Relaxed surfaces of PdBi (P63/mmc)

Miller indices refer to the conventional cell with roughly a = 4.3 Å, c = 5.7 Å. A slab's termination, or an adsorbate's site, needn't be the most stable one. Unless it was free, the lattice is the bulk crystal's, which may come from another functional.

A (10-10) slab (8 Bi and 8 Pd atoms), relaxed in r2SCAN+rVV10:
16
Lattice="4.2437 0 0 0 5.714 0 0 0 27.9357" pbc="T T F"
Bi 0 4.285 7.397
Pd 2.122 2.87 8.548
Pd 2.122 5.701 8.548
Bi 0 1.428 9.626
Bi 2.122 4.285 10.955
Pd 0 0.009 12.14
Pd 0 2.848 12.14
Bi 2.122 1.428 13.364
Bi 0 4.285 14.572
Pd 2.122 2.866 15.796
Pd 2.122 5.705 15.796
Bi 0 1.428 16.981
Bi 2.122 4.285 18.31
Pd 0 0.013 19.387
Pd 0 2.844 19.387
Bi 2.122 1.428 20.539

A (11-20) slab (14 Bi and 14 Pd atoms), relaxed in r2SCAN+rVV10:
28
Lattice="5.714 0 0 0 7.3504 0 0 0 27.1912" pbc="T T F"
Bi 4.285 2.373 7.201
Bi 1.428 4.978 7.201
Pd 0 0 7.503
Pd 2.857 0 7.503
Pd 0 3.675 9.244
Pd 2.857 3.675 9.244
Bi 1.428 1.274 9.417
Bi 4.285 6.076 9.417
Bi 4.285 2.482 11.447
Bi 1.428 4.869 11.447
Pd 0 0 11.521
Pd 2.857 0 11.521
Bi 1.428 1.255 13.596
Pd 0 3.675 13.596
Pd 2.857 3.675 13.596
Bi 4.285 6.095 13.596
Pd 0 0 15.671
Pd 2.857 0 15.671
Bi 4.285 2.482 15.744
Bi 1.428 4.869 15.744
Bi 1.428 1.274 17.774
Bi 4.285 6.076 17.774
Pd 0 3.675 17.948
Pd 2.857 3.675 17.948
Pd 0 0 19.688
Pd 2.857 0 19.688
Bi 4.285 2.373 19.991
Bi 1.428 4.978 19.991

A (10-11) slab (20 Bi and 20 Pd atoms), relaxed in r2SCAN+rVV10:
40
Lattice="7.1175 0 0 -2.5303 8.1015 0 0 0 29.9151" pbc="T T F"
Pd 4.278 7.969 7.876
Bi 3.309 3.243 8.528
Bi 1.809 7.273 8.476
Pd 2.092 0.734 8.998
Bi -0.254 2.279 8.962
Pd 0.954 4.681 8.98
Bi -1.4 6.075 9.017
Pd 4.529 1.41 10.268
Pd 3.294 5.493 10.253
Bi 2.19 0.694 11.707
Bi 0.963 4.746 11.726
Pd -0.205 2.168 11.765
Pd -1.463 6.213 11.8
Bi 3.203 7.673 12.045
Bi 4.464 3.625 12.066
Pd 2.071 2.863 13.498
Pd 0.797 6.93 13.496
Bi -0.386 2.106 14.615
Bi -1.644 6.149 14.633
Pd 3.095 7.634 14.931
Pd 4.341 3.581 14.984
Bi 3.234 1.007 15.3
Bi 1.962 5.065 15.282
Pd 0.778 0.25 16.417
Pd -0.478 4.284 16.419
Bi 2.972 7.589 17.849
Bi 4.233 3.542 17.87
Pd 1.781 5.001 18.115
Pd 3.054 0.945 18.15
Bi 0.658 2.419 18.208
Bi -0.644 6.468 18.189
Pd 5.437 1.703 19.647
Pd 4.142 5.721 19.662
Pd 0.757 2.379 20.917
Bi 1.719 5.139 20.898
Pd -0.635 6.534 20.935
Bi 3.102 0.833 20.953
Bi 5.627 3.941 21.439
Bi 4.127 7.971 21.387
Pd 3.158 3.245 22.039

A (10-12) slab (14 Bi and 14 Pd atoms), relaxed in r2SCAN+rVV10:
28
Lattice="4.2437 0 0 0 9.3101 0 0 0 28.7456" pbc="T T F"
Bi 2.122 8.972 7.212
Pd 0 1.417 7.73
Bi 2.122 3.374 7.776
Pd 2.122 6.181 7.911
Bi 0 6.352 9.556
Pd 0 3.537 9.675
Pd 2.122 8.274 9.892
Bi 0 0.74 10.32
Bi 2.122 3.397 11.597
Pd 0 5.197 12.104
Pd 2.122 0.58 12.214
Bi 2.122 7.064 12.502
Bi 0 0.53 14.061
Pd 2.122 2.359 14.373
Pd 0 7.014 14.373
Bi 0 4.187 14.684
Bi 2.122 6.963 16.244
Pd 2.122 4.137 16.531
Pd 0 8.831 16.641
Bi 2.122 1.321 17.149
Bi 0 3.978 18.426
Pd 2.122 5.753 18.854
Pd 0 1.18 19.07
Bi 0 7.675 19.19
Pd 2.122 7.847 20.835
Bi 2.122 1.343 20.97
Pd 0 3.301 21.016
Bi 2.122 5.056 21.533

A (21-30) slab (16 Bi and 16 Pd atoms), relaxed in r2SCAN+rVV10:
32
Lattice="5.714 0 0 0 11.2279 0 0 0 25.1097" pbc="T T F"
Bi 4.285 10.246 7.419
Pd 0.015 7.974 8.027
Pd 2.842 7.974 8.027
Bi 1.428 5.562 8.135
Bi 4.285 3.208 8.589
Pd 2.89 0.785 9.097
Pd 5.681 0.785 9.097
Bi 1.428 9.696 9.596
Bi 4.285 7.149 10.15
Pd 0.005 4.783 10.444
Pd 2.852 4.783 10.444
Bi 1.428 2.39 10.833
Bi 4.285 11.193 11.405
Pd 0.006 8.81 11.941
Pd 2.851 8.81 11.941
Bi 1.428 6.394 12.339
Bi 4.285 4.032 12.771
Pd 2.863 1.616 13.169
Pd 5.708 1.616 13.169
Bi 1.428 10.461 13.705
Bi 4.285 8.036 14.277
Pd 2.862 5.643 14.666
Pd 5.709 5.643 14.666
Bi 1.428 3.277 14.96
Bi 4.285 0.73 15.513
Pd 0.033 9.641 16.013
Pd 2.824 9.641 16.013
Bi 1.428 7.218 16.521
Bi 4.285 4.864 16.975
Pd 2.872 2.452 17.083
Pd 5.699 2.452 17.083
Bi 1.428 0.179 17.69

A (20-21) slab (28 Bi and 28 Pd atoms), relaxed in r2SCAN+rVV10:
56
Lattice="8.4875 0 0 2.1219 12.0044 0 0 0 26.7055" pbc="T T F"
Bi 2.13 4.341 7.504
Bi 6.404 4.454 7.501
Pd 8.463 2.728 8.227
Pd 4.327 2.823 8.342
Bi 6.23 0.875 8.458
Bi 2.321 0.964 8.557
Pd 8.534 5.445 9.011
Pd 4.224 5.489 9.011
Bi 2.135 9.74 9.12
Bi 6.375 9.806 9.174
Pd 8.504 0.463 9.849
Pd 4.255 8.131 9.947
Pd 8.493 8.121 9.933
Bi 2.128 6.424 10.53
Bi 6.378 6.414 10.464
Pd 4.283 10.842 10.726
Pd 8.477 10.828 10.724
Bi 4.213 3.34 10.944
Bi 8.495 3.31 10.861
Pd 6.312 1.572 11.324
Pd 2.135 1.558 11.5
Bi 6.376 11.846 12.33
Pd 6.375 4.354 12.424
Pd 2.093 4.329 12.463
Bi 2.111 11.856 12.523
Bi 4.244 8.795 12.638
Bi 8.497 8.78 12.632
Pd 6.359 7.039 13.322
Pd 2.129 7.03 13.384
Bi 4.244 5.274 14.067
Bi 8.478 5.289 14.074
Bi 6.377 2.213 14.182
Pd 6.394 9.739 14.243
Pd 2.112 9.715 14.281
Bi 2.111 2.223 14.375
Pd 4.231 0.506 15.206
Pd 8.541 0.492 15.381
Bi 4.275 10.729 15.761
Bi 8.48 10.758 15.844
Pd 4.204 3.227 15.98
Pd 8.498 3.24 15.982
Bi 6.359 7.645 16.176
Bi 2.11 7.654 16.242
Pd 4.232 5.937 16.759
Pd 8.482 5.947 16.773
Pd 6.349 1.601 16.856
Bi 2.113 4.262 17.531
Bi 6.353 4.328 17.586
Pd 4.264 8.58 17.694
Pd 8.441 8.623 17.694
Bi 4.045 1.1 18.149
Bi 8.623 1.19 18.248
Pd 4.16 11.246 18.364
Pd 8.512 11.34 18.479
Bi 2.084 9.615 19.204
Bi 6.357 9.728 19.202
